Relaxed surfaces of Hf2TlC (P63/mmc)

Miller indices refer to the conventional cell with roughly a = 3.3 Å, c = 14.7 Å. A slab's termination, or an adsorbate's site, needn't be the most stable one. Unless it was free, the lattice is the bulk crystal's, which may come from another functional.

A (0001) slab with Tl beyond the crystal's formula (C2Hf4Tl3), relaxed in r2SCAN:
9
Lattice="3.3343 0 0 -1.6671 2.8876 0 0 0 29.7504" pbc="T T F"
Tl 1.667 0.963 7.409
Hf 0 1.925 9.968
C 0 0 11.204
Hf 1.667 0.963 12.398
Tl 0 1.925 14.875
Hf 1.667 0.963 17.352
C 0 0 18.547
Hf 0 1.925 19.783
Tl 1.667 0.963 22.341

A (0001) slab with CHf2 beyond the crystal's formula (C3Hf6Tl2), relaxed in r2SCAN:
11
Lattice="3.3343 0 0 -1.6671 2.8876 0 0 0 32.1645" pbc="T T F"
Hf 1.667 0.963 7.466
C 0 0 8.709
Hf 0 1.925 9.909
Tl 1.667 0.963 12.391
Hf 0 1.925 14.874
C 0 0 16.082
Hf 1.667 0.963 17.291
Tl 0 1.925 19.774
Hf 1.667 0.963 22.256
C 0 0 23.456
Hf 0 1.925 24.698
